Relaxed surfaces of CrPt2 (I4/mmm)

Miller indices refer to the conventional cell with roughly a = 2.7 Å, c = 11.6 Å. A slab's termination, or an adsorbate's site, needn't be the most stable one. Unless it was free, the lattice is the bulk crystal's, which may come from another functional.

A (001) slab (4 Cr and 8 Pt atoms), relaxed in r2SCAN:
12
Lattice="3.8866 0 0 0 3.882 0 0 0 23.7186" pbc="T T F"
Pt 0 0 7.187
Pt 1.943 1.941 7.187
Cr 1.943 0 8.956
Cr 0 1.941 8.956
Pt 0 0 10.793
Pt 1.943 1.941 10.793
Pt 1.943 0 12.926
Pt 0 1.941 12.926
Cr 0 0 14.763
Cr 1.943 1.941 14.763
Pt 1.943 0 16.532
Pt 0 1.941 16.532
